Relaxed structures from a DFT study of C on S's site next to a vacancy of S in WS2 (P63/mmc); 2H polytype, at the measured lattice

They can include metastable forms, forms that only their symmetry keeps from distorting, and reference structures, such as a clean host or a free molecule. Many lattices were held, and may come from another functional. Learned potentials proposed many of the starting structures, and made any amorphous part.

A supercell with the defect (1 C, 78 S and 40 W atoms), relaxed in r2SCAN:
119
Lattice="6.306 -10.9223 0 3.153 0 12.323 -11.0355 -8.1917 0" pbc="T T T"
S -3.157 -18.203 1.512
S -4.733 -15.473 1.516
S -1.58 -15.473 1.515
S -6.309 -12.743 1.516
S -3.157 -12.743 1.516
S -0.003 -12.743 1.515
S 3.154 -12.741 1.514
S -7.884 -10.014 1.514
S -4.733 -10.013 1.516
S -1.58 -10.012 1.514
S 1.575 -10.013 1.514
S 4.726 -10.017 1.514
S -6.309 -7.282 1.515
S -3.156 -7.282 1.515
S -0.002 -7.281 1.514
S 3.15 -7.281 1.516
S -4.733 -4.551 1.515
S 1.574 -4.551 1.516
S -1.579 -4.55 1.514
S -0.008 -1.819 1.512
W -4.733 -17.296 3.08
W -1.58 -17.295 3.081
W -6.309 -14.563 3.082
W -3.156 -14.564 3.082
W -0.002 -14.563 3.082
W -7.886 -11.832 3.082
W -4.732 -11.833 3.083
W -1.578 -11.832 3.081
W 1.575 -11.833 3.08
W 4.728 -11.833 3.087
W -9.463 -9.103 3.076
W -6.31 -9.103 3.082
W -3.155 -9.102 3.082
W -0.002 -9.102 3.079
W 3.152 -9.103 3.081
W -4.732 -6.371 3.081
W -1.579 -6.371 3.08
W 1.574 -6.371 3.083
W -3.155 -3.64 3.08
W -0.002 -3.638 3.082
S -3.156 -18.209 4.646
S -4.732 -15.475 4.648
S -1.579 -15.475 4.648
S -6.309 -12.742 4.649
S -3.155 -12.743 4.648
S -0.002 -12.743 4.647
S 3.15 -12.744 4.649
S -7.89 -10.01 4.648
S -4.732 -10.012 4.649
S -1.578 -10.012 4.647
S 1.574 -10.012 4.647
S 4.728 -10.011 4.649
S -6.31 -7.282 4.647
S -3.155 -7.281 4.647
S -0.003 -7.282 4.647
S 3.15 -7.282 4.648
S -4.732 -4.551 4.648
S -1.579 -4.55 4.647
S 1.573 -4.55 4.648
S 0.002 -1.819 4.649
S -1.583 -17.325 7.669
S -3.148 -14.567 7.671
S 0.007 -14.567 7.67
S 3.159 -14.567 7.677
S -4.725 -11.832 7.672
S -1.566 -11.831 7.672
S 1.587 -11.831 7.674
S 4.767 -11.83 7.673
S -6.331 -9.1 7.67
S -3.147 -9.1 7.673
S 0.012 -9.099 7.681
S 3.172 -9.107 7.687
S 6.323 -9.132 7.671
S -4.736 -6.382 7.682
S -1.569 -6.373 7.677
S 1.585 -6.36 7.688
S 4.732 -6.375 7.669
S 0.025 -3.619 7.673
S 3.14 -3.62 7.672
W -1.567 -15.483 9.231
W 1.577 -15.477 9.24
W -3.145 -12.744 9.233
W 0.01 -12.746 9.24
W 3.165 -12.738 9.235
W -4.728 -10.006 9.232
W -1.57 -10.011 9.242
W 1.587 -10.016 9.246
W 7.888 -10.008 9.249
W -6.321 -7.296 9.248
W -3.148 -7.284 9.244
W 0.006 -7.279 9.247
W 3.166 -7.279 9.246
W 6.308 -7.289 9.233
W -1.562 -4.552 9.236
W 4.729 -4.554 9.234
W 3.165 -1.826 9.25
W 4.757 -10.025 9.251
W 1.583 -4.529 9.252
W 0.002 -1.826 9.253
C 1.584 -0.912 9.981
S -1.604 -17.313 10.816
S -3.146 -14.567 10.793
S 0.001 -14.569 10.806
S 3.161 -14.564 10.798
S 4.769 -11.854 10.82
S -4.724 -11.833 10.793
S -1.57 -11.836 10.803
S 1.588 -11.839 10.809
S -6.331 -9.124 10.818
S -3.152 -9.105 10.807
S 0.008 -9.103 10.81
S 3.17 -9.106 10.81
S 6.348 -9.12 10.818
S -4.733 -6.377 10.806
S -1.572 -6.367 10.811
S 1.586 -6.364 10.81
S 4.743 -6.369 10.809
S 0.006 -3.604 10.821
S 3.164 -3.605 10.819
